Relaxed surfaces of Li2TiGeGa2O8 (P2221)

Miller indices refer to the conventional cell with roughly a = 5.8 Å, b = 5.8 Å, c = 8.2 Å. A slab's termination, or an adsorbate's site, needn't be the most stable one. Unless it was free, the lattice is the bulk crystal's, which may come from another functional.

A (110) slab (12 Ga, 6 Ge, 12 Li, 48 O and 6 Ti atoms), relaxed in r2SCAN:
84
Lattice="8.104 0 0 0 8.23 0 0 0 26.8878" pbc="T T F"
O 0.377 7.453 7.87
O 6.321 0.523 8.04
Li 6.151 3.418 8.111
O 3.825 7.277 8.133
O 8.102 3.061 8.245
Li 3.981 5.238 8.173
Ga 6.808 6.924 8.235
O 2.018 5.412 8.322
O 4.211 3.275 8.351
O 6.103 5.286 8.381
O 1.895 0.895 8.494
Ti 0.124 1.264 8.506
Ge 2.084 7.214 8.547
Ga 4.853 0.156 9.165
Ga 0.963 4.279 9.278
Ti 3.997 3.114 10.029
O 6.111 7.161 10.142
O 7.997 1.158 10.305
O 4.203 5.193 10.345
Ge 6.063 5.257 10.311
O 1.995 7.288 10.347
O 4.128 1.268 10.351
O 6.019 3.372 10.363
O 7.943 5.318 10.414
Li 2.056 1.046 10.504
O 2.075 3.268 10.456
Li 0.082 7.467 10.663
Ga 3.058 6.216 11.376
Ga 7.076 2.279 11.462
Li 6.064 7.527 12.248
Li 4.076 1.185 12.314
O 3.886 3.236 12.294
O 6.154 5.287 12.256
O 1.993 1.342 12.42
O 0.148 3.37 12.422
O 1.929 5.145 12.415
Ge 2.038 3.181 12.465
O 0.067 7.268 12.499
O 3.987 7.364 12.485
O 6.096 1.205 12.568
Ti 8.099 5.429 12.581
Ga 5.03 4.201 13.366
Ga 0.978 0.288 13.522
O 2.044 3.283 14.32
Ti 4.047 7.289 14.307
Ge 6.09 1.307 14.423
O 8.039 5.354 14.403
O 4.119 5.45 14.388
O 4.2 1.118 14.466
O 6.045 3.146 14.468
O 5.981 7.573 14.473
O 7.938 1.253 14.594
Li 0.024 3.303 14.573
Li 2.012 5.192 14.64
O 2.102 7.431 14.632
Ga 3.024 2.21 15.426
Ga 7.11 6.503 15.512
Li 4.134 5.251 16.225
O 6.127 1.22 16.432
Li 6.108 3.442 16.384
O 1.967 1.116 16.525
O 0.076 3.221 16.537
O 6.047 5.43 16.541
O 3.891 7.401 16.473
O 0.151 7.526 16.543
O 3.945 3.33 16.582
Ge 2.011 7.461 16.577
O 2.059 5.557 16.746
Ti 8.049 1.374 16.859
Ga 5.015 0.209 17.61
Ga 0.801 4.332 17.723
Ge 6.136 5.504 18.341
Ti 4.176 3.225 18.382
O 5.947 3.593 18.394
O 0.159 1.213 18.537
O 2.051 7.433 18.507
O 4.05 1.427 18.642
O 6.07 7.306 18.566
Ga 2.756 5.794 18.653
Li 8.033 7.48 18.715
Li 2.099 1.07 18.776
O 2.269 3.966 18.848
O 7.877 5.442 18.755
O 4.429 5.266 19.018

A (001) slab (16 Ga, 8 Ge, 16 Li, 64 O and 8 Ti atoms), relaxed in r2SCAN with the first 54 atoms held:
112
Lattice="5.8721 0 0 0 11.5329 0 0 0 30.9079" pbc="T T F"
O 0.04 1.516 12.305
O 2.837 4.263 12.253
O 0.04 7.282 12.305
O 2.837 10.029 12.253
Li 1.369 0 12.404
Ti 1.25 2.883 12.404
Li 1.369 5.766 12.404
Ti 1.25 8.65 12.404
O 0.04 4.251 12.503
O 0.04 10.017 12.503
O 2.837 1.504 12.555
O 2.837 7.27 12.555
Ga 4.302 4.333 13.406
Ga 4.302 10.099 13.406
O 1.598 2.795 14.347
O 1.598 8.561 14.347
O 4.296 0.102 14.405
Li 0 1.233 14.43
Ge 2.936 1.342 14.43
O 4.296 5.868 14.405
Li 0 6.999 14.43
Ge 2.936 7.109 14.43
O 1.576 0.102 14.455
O 4.274 2.795 14.513
O 1.576 5.868 14.455
O 4.274 8.561 14.513
Ga 1.571 4.333 15.454
Ga 1.571 10.099 15.454
O 3.035 1.504 16.305
O 3.035 7.27 16.305
O 5.832 4.251 16.357
O 5.832 10.017 16.357
Li 4.503 0 16.456
Ti 4.622 2.883 16.456
Li 4.503 5.766 16.456
Ti 4.622 8.65 16.456
O 5.832 1.516 16.555
O 3.035 4.263 16.607
O 5.832 7.282 16.555
O 3.035 10.029 16.607
Ga 1.571 1.433 17.458
Ga 1.571 7.2 17.458
O 4.274 2.972 18.399
O 4.274 8.738 18.399
Ge 2.936 4.424 18.482
Li 0 4.534 18.482
O 1.576 5.664 18.457
O 4.296 5.664 18.507
Ge 2.936 10.191 18.482
Li 0 10.3 18.482
O 1.576 11.431 18.457
O 4.296 11.431 18.507
O 1.598 2.972 18.565
O 1.598 8.738 18.565
O 3.128 1.743 7.897
O 5.412 10.157 8.039
O 0.046 3.929 8.128
O 3.139 7.405 8.134
Li 3.972 11.495 8.141
O 0.275 1.39 8.254
Li 4.526 5.727 8.316
O 5.861 7.328 8.384
Ti 4.555 8.544 8.44
Ti 4.609 2.692 8.524
Ga 1.623 2.819 8.483
O 2.627 10.237 8.486
O 3.125 4.172 8.566
Ga 0.978 11.211 8.555
Ga 1.648 7.254 9.201
O 4.433 2.893 10.347
O 1.603 5.77 10.298
O 4.291 8.765 10.295
O 4.156 11.456 10.349
O 1.633 3.117 10.425
Li 0.045 4.549 10.388
Ge 2.92 4.524 10.379
O 4.339 5.68 10.399
Ge 2.783 10.224 10.361
O 1.314 11.295 10.393
O 1.617 8.671 10.48
Li 5.598 10.265 10.66
Ga 4.296 1.389 11.428
Ga 4.303 7.206 11.415
Ga 4.332 1.428 19.459
Ga 4.323 7.206 19.49
Li 1.301 5.88 20.292
O 0.083 4.347 20.413
O 2.869 4.26 20.388
O 2.841 10.027 20.418
O 0.005 1.583 20.468
O 0.005 7.273 20.455
O 2.876 1.545 20.626
Ti 1.259 2.891 20.553
O 2.824 7.152 20.604
Ti 1.213 8.708 20.588
O 5.846 10.033 20.661
Li 1.312 11.518 20.716
Ga 4.475 4.243 21.386
Ga 4.275 10.005 21.681
Ge 3.161 1.273 22.409
O 1.284 3.185 22.43
Ge 2.928 7.245 22.415
O 1.565 8.473 22.376
O 4.491 0.126 22.534
O 4.042 5.587 22.602
Li 0.023 7.271 22.734
O 4.258 8.403 22.695
Li 0.146 1.328 22.84
O 3.896 2.946 22.77
O 1.738 0.5 22.871
Ga 2.45 4.461 22.965
O 1.694 6.107 23.196

A (012) slab (16 Ga, 8 Ge, 16 Li, 64 O and 8 Ti atoms), relaxed in r2SCAN with the first 44 atoms held:
112
Lattice="5.8721 0 0 0 14.0955 0 0 0 27.996" pbc="T T F"
Ge 2.936 7.173 11.569
Li 0 7.263 11.632
O 5.832 10.62 11.635
O 2.837 3.532 11.671
Ti 1.25 4.748 12.34
O 1.576 8.202 12.261
O 4.296 8.174 12.302
Ga 1.571 10.033 12.327
Ti 4.622 11.795 12.34
O 1.576 1.293 12.42
O 4.296 1.322 12.378
Ga 1.571 13.558 12.354
Li 0 2.232 13.049
O 2.837 5.963 13.01
O 5.832 12.971 13.046
Ge 2.936 2.322 13.112
O 0.04 5.81 13.207
O 3.035 12.837 13.257
O 1.598 3.558 13.879
Li 4.503 0.059 13.998
O 4.274 3.463 14.015
Ga 4.302 5.358 13.994
Li 1.369 7.107 13.998
Ga 4.302 8.856 14.002
O 4.274 10.751 13.981
O 1.598 10.655 14.117
O 3.035 1.376 14.739
O 0.04 8.403 14.789
Ge 2.936 11.891 14.884
Li 0 11.981 14.947
O 5.832 1.242 14.95
O 2.837 8.25 14.986
Ga 1.571 0.656 15.642
O 1.576 12.921 15.576
O 4.296 12.892 15.618
Ti 4.622 2.418 15.656
Ga 1.571 4.18 15.669
O 1.576 6.011 15.735
O 4.296 6.04 15.694
Ti 1.25 9.466 15.656
O 2.837 10.681 16.325
O 5.832 3.594 16.361
Li 0 6.95 16.364
Ge 2.936 7.04 16.427
O 4.236 1.521 7.33
Li 1.296 11.778 7.48
O 1.606 1.391 7.633
Ga 4.27 13.869 7.74
O 0.019 13.114 7.92
Li 0.015 2.644 8.147
O 3.071 6.296 8.074
O 2.766 12.945 8.169
O 0.035 5.852 8.252
Ge 3.011 2.411 8.388
O 1.699 3.602 8.774
Ti 1.261 0.128 8.883
Ga 1.692 5.435 8.907
Ti 4.586 6.781 8.947
O 4.34 3.457 9.016
O 1.501 10.697 9.01
O 4.241 10.803 9.081
Ga 1.488 8.947 9.418
O 5.737 8.238 9.53
Li 5.771 11.644 9.702
O 0.009 1.067 9.846
O 2.879 1.195 9.762
Ge 2.939 11.703 9.773
O 3.013 8.154 9.973
Li 4.461 9.469 10.434
O 1.636 12.954 10.496
Ga 4.349 0.618 10.743
Li 1.336 2.355 10.705
Ga 4.322 4.104 10.71
O 4.322 6.002 10.669
O 4.305 12.866 10.72
O 1.63 5.943 10.791
O 2.988 10.769 11.435
O 0.062 3.657 11.478
O 2.985 3.466 16.577
O 0.064 10.543 16.553
O 1.652 8.28 17.231
Li 1.3 11.982 17.245
O 4.239 1.356 17.258
O 4.357 8.202 17.323
Ga 4.312 10.125 17.3
Ga 4.313 13.621 17.264
O 1.63 1.194 17.479
Li 4.522 4.627 17.49
O 3.033 6.109 18.062
O 2.842 12.923 18.184
O 5.831 13.125 18.176
Ge 2.92 2.476 18.251
O 5.819 5.961 18.401
Ga 1.556 5.151 18.523
O 1.469 3.458 18.94
Ti 4.589 7.274 18.938
O 4.13 3.505 18.955
Ti 1.194 0.122 19.127
Ga 1.678 8.754 19.099
O 4.255 10.669 19.055
Li 5.684 2.81 19.415
O 1.616 10.565 19.375
Ge 2.893 11.831 19.613
O 2.8 1.18 19.72
Li 5.836 11.788 19.696
O 5.871 8.285 19.753
O 3.184 8.047 19.928
O 5.793 1.051 20.127
Ga 4.213 0.256 20.309
O 1.544 12.876 20.34
Li 4.485 9.385 20.42
O 4.162 12.595 20.704

A (112) slab (16 Ga, 8 Ge, 16 Li, 64 O and 8 Ti atoms), relaxed in r2SCAN with the first 44 atoms held:
112
Lattice="8.23 0 0 0.1494 11.5493 0 0 0 26.3203" pbc="T T F"
O 7.047 0.545 11.64
O 2.929 0.37 11.739
O 7.262 3.405 11.688
Ga 6.165 4.95 11.72
Ti 1.128 6.44 11.659
Ga 4.156 7.814 11.712
Li 0.864 9.325 11.662
O 3.098 9.386 11.718
Li 0.827 0.507 11.816
Ga 3.924 1.945 11.805
Ge 1.005 3.393 11.816
O 2.844 3.424 11.751
O 2.95 6.418 11.819
Ga 6.105 10.614 11.829
O 7.259 6.455 11.857
O 7.177 9.13 11.889
O 0.962 4.84 13.023
O 0.904 2.101 13.124
O 5.074 4.739 13.196
Li 3.064 4.915 13.161
O 0.818 7.674 13.17
O 5.236 7.737 13.19
Ge 7.076 7.803 13.16
Li 7.217 1.872 13.315
Ti 2.912 10.531 13.317
O 1.09 10.692 13.298
O 5.011 10.728 13.335
O 4.982 1.927 13.377
Ti 5.169 3.509 14.546
Li 4.904 6.393 14.549
O 3.007 9.162 14.527
O 3.073 0.474 14.575
O 6.885 0.493 14.638
Ga 1.976 2.019 14.607
Ga 8.197 4.883 14.599
O 7.139 6.455 14.605
O 7.118 8.987 14.626
Ge 5.045 0.462 14.703
O 3.07 3.523 14.744
O 6.99 3.487 14.706
Ga 1.915 7.683 14.716
Li 5.017 9.125 14.702
Ga 8.114 10.563 14.692
O 2.987 6.199 14.776
O 1.156 4.437 7.304
O 4.718 4.891 7.383
Li 7.421 8.018 7.592
Ti 2.821 4.906 7.742
O 5.251 7.563 7.692
O 0.792 9.153 7.714
Ge 5.557 5.987 8.49
O 7.314 6.178 8.495
O 2.653 6.488 8.513
Ga 8.256 4.602 8.789
Ga 1.85 8.139 8.779
O 3.076 0.48 8.944
O 7.18 0.524 8.871
O 7.059 3.264 8.931
O 3.092 3.527 8.944
Ga 8.295 10.492 8.857
Li 5.108 3.44 9.011
Ti 5.127 8.883 9.001
O 3.267 9.322 8.999
O 6.858 9.328 8.965
Li 5.061 0.481 9.079
Ga 2.273 1.996 9.35
O 5.186 5.126 10.072
Ti 7.001 1.835 10.201
O 5.096 1.998 10.342
O 5.251 7.686 10.298
O 1.253 10.644 10.273
O 4.971 10.556 10.287
Ge 3.078 10.704 10.268
O 0.854 2.088 10.446
O 0.96 7.721 10.364
Li 7.234 7.87 10.381
O 0.986 4.847 10.46
Li 3.264 4.866 10.528
O 5.007 1.927 15.937
Li 7.275 1.91 15.867
O 4.905 4.807 16.01
O 5.025 10.688 15.978
O 1.033 4.88 16.114
Li 3.112 10.606 16.116
O 0.959 1.768 16.185
Ge 2.922 4.941 16.188
Ti 6.987 7.599 16.21
O 0.814 7.814 16.219
O 5.201 7.756 16.154
O 0.973 10.711 16.16
Ga 6.259 4.76 17.182
Li 0.966 3.348 17.322
Ge 0.924 9.351 17.324
Li 1.023 6.277 17.428
O 2.67 9.138 17.391
O 7.347 9.073 17.409
Ga 3.938 2.095 17.524
O 7.143 3.277 17.531
O 2.921 3.604 17.454
O 7.16 6.244 17.5
O 3.044 6.29 17.52
Ga 3.982 7.894 17.561
Ga 5.928 10.327 17.552
O 6.848 0.319 17.657
Ti 1.013 0.582 17.739
O 2.856 0.616 17.859
Ge 6.77 1.843 18.544
O 4.856 9.266 18.589
O 1.04 10.51 18.7
Li 3.177 10.356 18.811
O 0.244 1.738 19.036
O 5.132 2.126 19.002
